Relaxed point defects in Sr5CaO6 (C2/m)

Each is one defect in a periodic cell, named by the atoms that it adds and removes. Nearby atoms may have rearranged, and its site needn't be the most stable one. Unless it was free, the lattice is the bulk crystal's, which may come from another functional.

Sr in place of one O atom (Ca4O23Sr21, charge -4), relaxed in r2SCAN:
48
Lattice="-5.2078 5.4139 5.8888 -5.2078 -5.4139 5.8888 7.2939 5.4139 5.8876" pbc="T T T"
Sr -1.115 1.678 2.827
O -3.135 -1.748 4.396
O 0.088 -0.148 4.363
O -3.281 1.677 4.352
Sr -0.009 3.628 4.382
Sr -2.012 0.084 5.839
Sr 4.052 3.618 5.847
Sr -5.169 -1.786 5.942
Sr 1.115 1.678 5.992
Sr -2.243 3.622 6.035
Sr 1.13 5.511 5.996
O -4.161 0.113 7.224
O -4.105 -3.734 7.275
O 5.084 5.371 7.344
O -0.901 -1.758 7.351
O -4.247 3.656 7.416
O -1.028 1.624 7.558
O 2.187 3.701 7.556
O -1.187 5.501 7.557
Sr -2.929 -1.816 8.683
Ca -6.346 0.147 8.693
Sr -6.276 3.624 8.833
Sr -0.029 3.6 8.757
Sr 0.037 7.219 8.837
Ca 0.035 -0.005 8.852
Sr -3.162 1.73 8.859
Sr 3.101 1.832 8.854
Ca 3.115 5.4 8.867
Ca -3.164 5.484 8.858
O -1.879 0.047 10.24
O -8.438 0.08 10.277
O 1.023 1.76 10.274
O -5.229 1.943 10.263
O -2.115 3.645 10.266
O 1.095 5.408 10.268
O -2.005 7.116 10.254
O 1.006 9.07 10.272
Sr -7.237 1.705 11.737
Sr -1.026 1.804 11.736
Sr -1.043 5.402 11.721
Sr 2.056 7.227 11.732
Sr 2.051 -0.006 11.753
Sr -4.14 3.612 11.757
O -0.037 3.663 13.113
O -0.026 7.191 13.233
O -3.036 1.789 13.325
O -3.117 5.355 13.333
Sr -1.987 3.607 14.749

Sr in place of one O atom (Ca4O23Sr21, charge +3, atomic moments summing to 0.2 μB), relaxed in r2SCAN:
48
Lattice="-5.2078 5.4139 5.8888 -5.2078 -5.4139 5.8888 7.2939 5.4139 5.8876" pbc="T T T"
Sr -1.03 1.677 2.934
O 0.144 -0.006 4.395
O -3.092 -1.752 4.46
O -3.082 1.684 4.466
Sr -1.971 -0.03 5.926
Sr 4.22 3.582 5.939
Sr -5.193 5.375 5.916
Sr -5.149 -1.798 5.996
Sr -5.158 1.718 5.99
Sr 1.173 1.664 5.971
Sr -2.127 3.565 5.992
Sr 1.205 5.444 6.037
O -4.106 -3.668 7.416
O -0.891 -1.784 7.418
O -4.058 -0.041 7.434
O -0.903 1.731 7.393
O -4.104 3.61 7.405
O 2.158 3.643 7.411
O -1.06 5.369 7.377
O 5.205 5.373 7.446
Sr -2.886 -1.871 8.793
Sr 0.022 3.569 8.771
Ca -3.151 5.402 8.795
Sr 0.017 7.18 8.784
Ca 0.056 -0.033 8.899
Sr -2.954 1.808 8.875
Sr -6.178 3.592 8.891
Ca 3.215 5.364 8.904
Sr -5.777 0.025 9.04
Sr 2.965 2.119 9.044
O -2.051 3.638 10.248
O 1.218 5.384 10.239
O -8.237 -0.055 10.304
O -1.991 -0.055 10.308
O 1.013 1.748 10.345
O -2.076 7.132 10.25
O -5.079 1.786 10.403
O 1.005 8.99 10.353
Sr -0.916 5.377 11.331
Sr -7.237 1.771 11.808
Sr -0.986 1.762 11.809
Sr -4.069 3.615 11.794
O -3.033 1.678 13.331
O 0.053 3.608 13.311
O 0.081 7.09 13.346
O -3.079 5.382 13.386
Ca -1.01 5.349 14.019
Sr -2.259 3.207 14.942

Sr in place of one O atom (Ca4O23Sr21, charge -1, atomic moments summing to 1.3 μB), loosely relaxed in r2SCAN:
48
Lattice="-5.2078 5.4139 5.8888 -5.2078 -5.4139 5.8888 7.2939 5.4139 5.8876" pbc="T T T"
Sr -1.093 1.663 2.867
O -3.121 -1.772 4.411
O 0.056 -0.156 4.383
O -3.246 1.669 4.4
Sr 4.071 3.64 5.831
Sr -5.17 -1.807 5.925
Sr -2.013 0.04 5.874
Sr 1.077 1.724 5.937
Sr -2.211 3.577 6.064
Sr 1.169 5.505 6.067
O -4.117 -3.73 7.293
O -0.921 -1.791 7.362
O -4.212 3.609 7.431
O 5.162 5.367 7.364
O -4.329 -0.001 7.454
O -1.047 1.656 7.509
O 2.182 3.708 7.537
O -1.161 5.467 7.502
Ca -6.515 0.374 8.453
Sr -2.929 -1.853 8.731
Ca 0.026 -0.001 8.846
Sr 3.058 1.85 8.844
Sr -6.269 3.631 8.829
Sr -0.021 3.598 8.779
Sr 0.047 7.203 8.846
Sr -3.149 1.735 8.884
Ca 3.142 5.388 8.889
Ca -3.152 5.462 8.851
Sr -5.433 -1.368 10.001
O -8.177 -0.013 10.217
O -5.28 1.611 10.225
O -2.019 7.109 10.233
O -1.893 0.084 10.26
O 1.05 1.746 10.293
O -2.111 3.624 10.29
O 1.104 5.383 10.297
O 1.038 9.068 10.268
Sr -1.087 5.395 11.676
Sr 2.076 7.233 11.704
Sr -7.253 1.734 11.767
Sr -0.993 1.806 11.761
Sr -4.134 3.612 11.784
Sr 2.08 10.801 11.76
O -0.092 7.3 13.126
O -2.999 1.777 13.335
O 0.083 3.739 13.305
O -3.115 5.35 13.318
Sr -2.005 3.587 14.755

Sr in place of one O atom (Ca4O23Sr21, charge -3, atomic moments summing to 0.4 μB), loosely relaxed in r2SCAN:
48
Lattice="-5.2078 5.4139 5.8888 -5.2078 -5.4139 5.8888 7.2939 5.4139 5.8876" pbc="T T T"
Sr -1.109 1.685 2.849
O -3.133 -1.751 4.405
O 0.089 -0.116 4.358
O -3.265 1.691 4.367
Sr 0.008 3.633 4.357
Sr -2.031 0.071 5.849
Sr -5.186 -1.788 5.942
Sr 4.067 3.622 5.855
Sr 1.093 1.694 5.966
Sr -2.198 3.622 6.008
Sr 1.117 5.499 5.994
O -4.114 -3.726 7.311
O -4.185 0.092 7.269
O -0.937 -1.755 7.362
O -4.205 3.648 7.402
O 5.102 5.39 7.357
O -1.03 1.637 7.529
O 2.191 3.701 7.547
O -1.165 5.492 7.513
Sr -2.96 -1.815 8.711
Ca -6.352 0.135 8.696
Sr -6.267 3.618 8.817
Sr -0.02 3.601 8.761
Ca -3.148 5.466 8.849
Sr 0.039 7.225 8.834
Ca 0.032 -0.002 8.851
Sr -3.154 1.744 8.858
Sr 3.106 1.831 8.852
Ca 3.122 5.4 8.87
O -1.9 0.047 10.243
O -2.027 7.117 10.242
O -8.394 0.07 10.279
O 1.028 1.757 10.272
O -5.242 1.884 10.265
O -2.123 3.649 10.263
O 1.096 5.409 10.269
O 1.007 9.068 10.276
Sr -7.252 1.732 11.748
Sr -1.023 1.808 11.737
Sr -1.044 5.401 11.719
Sr 2.056 7.224 11.741
Sr 2.055 -0.011 11.755
Sr -4.151 3.613 11.769
O -0.037 3.667 13.133
O -0.016 7.176 13.241
O -3.039 1.774 13.307
O -3.135 5.379 13.313
Sr -2.007 3.608 14.74

Ca in place of one O atom (Ca5O23Sr20, charge +2), loosely relaxed in r2SCAN:
48
Lattice="-5.2078 5.4139 5.8888 -5.2078 -5.4139 5.8888 7.2939 5.4139 5.8876" pbc="T T T"
Sr -1.525 1.817 2.751
Ca 1.021 1.695 3.67
O 0.019 3.521 4.339
O -3.14 -1.786 4.443
O -3.246 1.721 4.385
Sr -2.063 3.521 5.802
Sr -5.231 -1.808 5.914
Sr -2.139 0.008 5.867
Sr 4.136 3.583 5.911
Sr -5.222 5.362 5.93
Sr 1.034 5.365 5.887
Sr 1.04 1.81 6.383
O -4.099 3.579 7.347
O -4.156 -3.68 7.403
O -0.981 -1.771 7.357
O -4.264 0.007 7.382
O -1.038 5.303 7.354
O 5.088 5.35 7.365
O -1.057 1.704 7.486
O 2.118 3.645 7.482
Ca -2.866 4.997 8.622
Sr -2.937 -1.499 8.697
Ca -6.285 -0.015 8.814
Sr -3.177 1.778 8.839
Sr -6.303 3.53 8.806
Sr -0.012 7.187 8.839
Ca 0.031 -0.032 8.93
Sr 0.044 3.569 8.946
Ca 3.037 5.35 8.854
Sr 3.19 1.767 8.952
O -8.247 -0.066 10.298
O -2.021 -0.007 10.29
O -5.256 1.71 10.288
O 1.027 1.704 10.316
O -2.108 3.599 10.26
O 1.063 5.387 10.287
O -2.157 7.17 10.268
O 0.96 9.05 10.297
Sr -1.106 1.761 11.722
Sr -7.275 1.746 11.79
Sr -4.155 3.546 11.831
Sr -1.095 5.403 11.792
Sr 2.028 7.18 11.772
O -0.047 3.696 13.235
O -3.106 1.713 13.286
O -0.007 7.129 13.295
O -3.199 5.383 13.372
Sr -2.187 3.618 14.751

Ca in place of one O atom (Ca5O23Sr20, charge +4), loosely relaxed in r2SCAN:
48
Lattice="-5.2078 5.4139 5.8888 -5.2078 -5.4139 5.8888 7.2939 5.4139 5.8876" pbc="T T T"
Sr -1.018 1.571 2.794
O -3.151 -1.739 4.361
O 0.106 0.001 4.38
O -2.65 2.294 4.532
Sr -1.967 0.032 5.838
Sr 4.17 3.601 5.814
Sr -5.096 -1.837 5.863
Sr 1.111 1.695 6.022
Sr 1.15 5.442 6.064
Sr -2.237 3.453 6.636
O -3.976 0.057 7.2
O -0.966 -1.798 7.334
O -1.018 5.373 7.341
O -4.092 -3.669 7.44
O 2.098 3.61 7.39
O 5.072 5.387 7.436
O -0.925 1.671 7.524
O -4.322 3.534 7.539
Ca -5.945 0.465 8.027
Sr -2.936 -1.807 8.695
Sr 3.156 1.764 8.834
Sr -6.342 3.594 8.826
Ca 3.086 5.23 8.76
Sr 0.001 7.183 8.826
Ca 0.031 -0.011 8.88
Sr 0.071 3.564 8.941
Ca -3.171 5.47 8.949
Sr -3.138 1.673 8.992
Ca -6.786 -1.086 9.967
O -5.406 0.997 10.124
O 1.048 9.062 10.2
O -2.037 -0.025 10.304
O 1.039 1.746 10.347
O -2.109 3.625 10.282
O 1.184 5.427 10.305
O -2.167 7.167 10.262
O -8.487 0.021 10.382
Sr 2.246 7.342 11.501
Sr -1.024 1.745 11.747
Sr -1.018 5.429 11.703
Sr -7.274 1.735 11.774
Sr -4.13 3.644 11.795
Sr 2.051 10.787 11.786
O -0.004 7.311 13.065
O -3.147 5.377 13.232
O -3.062 1.742 13.28
O 0.287 3.875 13.633
Sr -2.157 3.615 14.629

Ca in place of one O atom (Ca5O23Sr20, charge -2, atomic moments summing to 0.8 μB), loosely relaxed in r2SCAN:
48
Lattice="-5.2078 5.4139 5.8888 -5.2078 -5.4139 5.8888 7.2939 5.4139 5.8876" pbc="T T T"
Sr -1.372 2.042 2.822
Ca 0.368 0.36 3.739
O -0.011 3.706 4.323
O -3.264 -1.836 4.45
O -3.315 1.817 4.363
Sr -2.018 3.514 5.841
Sr 4.168 3.624 5.87
Sr -5.19 5.4 5.932
Sr -2.18 0.008 5.965
Sr 1.099 1.895 6.046
O -4.086 3.635 7.319
O -0.921 5.37 7.312
O 5.158 5.413 7.344
O -4.332 -0.002 7.433
O 2.191 3.682 7.441
O -1.044 -1.801 7.461
O -1.022 1.793 7.513
O -4.171 -3.812 7.601
Ca -2.623 5.205 8.676
Sr -3.142 -1.832 8.839
Ca -0.052 -0.002 8.826
Sr -6.338 3.474 8.771
Sr 0.058 7.233 8.835
Ca -6.276 0.022 8.856
Sr -3.166 1.84 8.866
Sr 3.127 1.772 8.891
Sr 0.127 3.555 8.866
Ca 3.159 5.405 8.869
O -1.911 3.574 10.249
O -2.075 7.195 10.22
O -8.257 -0.023 10.304
O -2.035 -0.014 10.267
O -5.304 1.638 10.277
O 1.043 1.741 10.343
O 1.109 5.403 10.294
O 0.989 9.073 10.302
Sr -1.064 1.782 11.732
Sr -4.135 0.001 11.756
Sr -7.261 1.824 11.772
Sr -4.15 3.6 11.808
Sr 2.034 3.649 11.791
Sr -1.146 5.428 11.764
Sr 2.048 7.207 11.782
O -0.098 3.751 13.236
O -3.046 1.729 13.305
O -0.037 7.139 13.268
O -3.23 5.453 13.408
Sr -2.193 3.67 14.737

Ca in place of one O atom (Ca5O23Sr20, charge -4), loosely relaxed in r2SCAN:
48
Lattice="-5.2078 5.4139 5.8888 -5.2078 -5.4139 5.8888 7.2939 5.4139 5.8876" pbc="T T T"
Sr -1.104 1.682 2.846
O -3.145 -1.747 4.401
O 0.084 -0.136 4.359
O -3.265 1.688 4.354
Ca 0.015 3.594 4.411
Sr -2.015 0.076 5.847
Sr 4.053 3.62 5.847
Sr -5.176 -1.79 5.951
Sr 1.105 1.699 5.976
Sr -2.217 3.611 6.023
Sr 1.123 5.491 5.989
O -4.175 0.103 7.249
O -4.104 -3.731 7.29
O 5.089 5.372 7.343
O -0.915 -1.759 7.351
O -4.239 3.658 7.415
O -1.025 1.642 7.536
O 2.185 3.701 7.547
O -1.173 5.493 7.534
Sr -2.944 -1.818 8.705
Ca -6.351 0.139 8.7
Ca 0.033 -0.002 8.846
Sr 3.101 1.83 8.849
Sr -6.275 3.623 8.833
Sr -0.027 3.603 8.764
Sr 0.038 7.22 8.833
Sr -3.16 1.742 8.852
Ca 3.115 5.406 8.864
Ca -3.161 5.471 8.852
O -1.894 0.05 10.239
O -2.018 7.12 10.247
O -8.418 0.071 10.269
O 1.024 1.762 10.273
O -5.23 1.924 10.258
O -2.114 3.648 10.264
O 1.097 5.406 10.27
O 1.005 9.071 10.272
Sr -7.238 1.713 11.736
Sr -1.023 1.803 11.741
Sr -1.047 5.406 11.722
Sr 2.062 7.226 11.736
Sr 2.055 -0.002 11.755
Sr -4.15 3.616 11.757
O -0.042 3.672 13.134
O -0.023 7.196 13.231
O -3.038 1.794 13.319
O -3.127 5.357 13.329
Sr -1.998 3.608 14.747

Ca in place of one O atom (Ca5O23Sr20, charge +3, atomic moments summing to 0.3 μB), loosely relaxed in r2SCAN:
48
Lattice="-5.2078 5.4139 5.8888 -5.2078 -5.4139 5.8888 7.2939 5.4139 5.8876" pbc="T T T"
Sr -0.869 1.417 2.738
O -3.13 -1.731 4.382
O 0.111 0.001 4.403
O -2.946 1.953 4.396
Sr -5.125 -1.793 5.894
Sr -2.032 0.02 5.886
Sr 4.184 3.606 5.867
Sr 1.107 1.744 5.977
Sr 1.097 5.429 5.968
Sr -2.147 3.562 6.464
O -4.132 0.074 7.348
O -4.055 -3.672 7.381
O -0.984 -1.75 7.392
O 2.139 3.653 7.409
O -1.047 5.406 7.439
O 5.143 5.36 7.365
O -0.954 1.736 7.476
O -4.187 3.678 7.507
Ca -6.014 0.434 8.494
Sr -2.997 -1.811 8.771
Sr 3.161 1.799 8.84
Sr -6.258 3.595 8.843
Ca 3.136 5.336 8.796
Sr -0.02 7.176 8.842
Ca -0.015 0.018 8.859
Sr 0.111 3.597 8.941
Sr -3.055 1.767 8.953
Ca -3.071 5.446 8.95
Ca -7.084 -1.683 9.658
O -5.212 1.696 10.241
O 1.021 9.069 10.238
O -8.259 -0.037 10.3
O -2.021 -0.014 10.297
O 1.076 1.741 10.326
O -2.065 3.663 10.313
O 1.189 5.44 10.288
O -2.12 7.166 10.286
Sr 2.169 7.273 11.645
Sr -4.198 3.597 11.725
Sr -7.24 1.758 11.77
Sr -0.99 1.769 11.778
Sr -0.992 5.414 11.767
O -3.09 1.706 13.243
O 0.089 7.232 13.187
O -3.173 5.42 13.255
O 0.146 3.723 13.397
Sr -2.381 3.578 14.556
Sr -3.075 5.362 17.592

Ca in place of one O atom (Ca5O23Sr20, charge +1, atomic moments summing to 0.4 μB), loosely relaxed in r2SCAN:
48
Lattice="-5.2078 5.4139 5.8888 -5.2078 -5.4139 5.8888 7.2939 5.4139 5.8876" pbc="T T T"
Sr -1.52 1.788 2.782
Ca 0.962 1.697 3.683
O 0.073 3.681 4.253
O -3.149 -1.783 4.423
O -3.314 1.704 4.352
Sr -2.004 3.472 5.772
Sr -5.224 -1.806 5.932
Sr -2.121 0.029 5.867
Sr 4.114 3.573 5.912
Sr 1.043 5.368 5.877
Sr -5.204 5.36 5.964
Sr 1.031 1.788 6.36
O -4.063 3.537 7.313
O -1.029 5.309 7.343
O -4.127 -3.633 7.384
O -0.965 -1.774 7.373
O -4.268 0.028 7.375
O 5.056 5.331 7.369
O 2.096 3.652 7.484
O -1.034 1.699 7.565
Ca -2.876 4.995 8.613
Sr -2.956 -1.506 8.693
Ca -6.269 -0.031 8.824
Sr -3.166 1.77 8.84
Sr -6.301 3.521 8.796
Sr -0.014 7.18 8.842
Ca 0.032 -0.031 8.941
Sr 3.184 1.762 8.942
Sr 0.035 3.557 8.941
Ca 3.024 5.351 8.855
O -8.248 -0.063 10.3
O -2.01 -0.012 10.299
O -5.251 1.732 10.289
O 1.046 1.707 10.339
O -2.105 3.593 10.267
O 1.043 5.381 10.294
O -2.175 7.169 10.279
O 0.95 9.051 10.315
Sr -1.084 1.758 11.737
Sr -7.27 1.749 11.783
Sr -4.156 3.542 11.825
Sr -1.102 5.401 11.787
Sr 2.033 7.178 11.767
O -0.06 3.694 13.241
O -3.112 1.722 13.28
O -0.019 7.127 13.28
O -3.211 5.37 13.389
Sr -2.184 3.611 14.767

Ca in place of one O atom (Ca5O23Sr20, charge -3, atomic moments summing to 0.5 μB), loosely relaxed in r2SCAN:
48
Lattice="-5.2078 5.4139 5.8888 -5.2078 -5.4139 5.8888 7.2939 5.4139 5.8876" pbc="T T T"
Sr -1.097 1.7 2.851
O 0.1 -0.111 4.347
O -3.128 -1.746 4.406
O -3.257 1.698 4.361
Ca -0.015 3.624 4.427
Sr 4.062 3.617 5.841
Sr -2.026 0.084 5.856
Sr -5.182 -1.783 5.954
Sr 1.092 1.688 5.975
Sr -2.202 3.609 6.008
Sr 1.117 5.496 6.013
O -4.174 0.116 7.248
O -4.109 -3.731 7.321
O -0.931 -1.756 7.352
O -4.216 3.638 7.406
O 5.103 5.384 7.359
O -1.033 1.639 7.536
O 2.209 3.705 7.547
O -1.163 5.495 7.493
Sr -2.974 -1.808 8.711
Ca -6.356 0.129 8.677
Sr -3.152 1.74 8.847
Sr -6.265 3.615 8.824
Sr -0.007 3.601 8.752
Ca -3.148 5.447 8.833
Sr 0.026 7.226 8.838
Ca 0.019 -0.001 8.852
Sr 3.108 1.833 8.86
Ca 3.124 5.406 8.879
O -2.05 7.115 10.228
O -8.364 0.063 10.277
O -1.911 0.054 10.251
O -5.255 1.824 10.273
O 1.033 1.754 10.277
O -2.119 3.645 10.252
O 1.088 5.412 10.271
O 1.015 9.077 10.269
Sr -1.02 1.81 11.743
Sr -1.062 5.409 11.71
Sr 2.063 7.229 11.732
Sr 2.065 -0.005 11.763
Sr -7.264 1.749 11.755
Sr -4.142 3.618 11.764
O -0.055 3.682 13.12
O -0.012 7.184 13.229
O -3.041 1.778 13.309
O -3.147 5.37 13.334
Sr -1.994 3.602 14.732
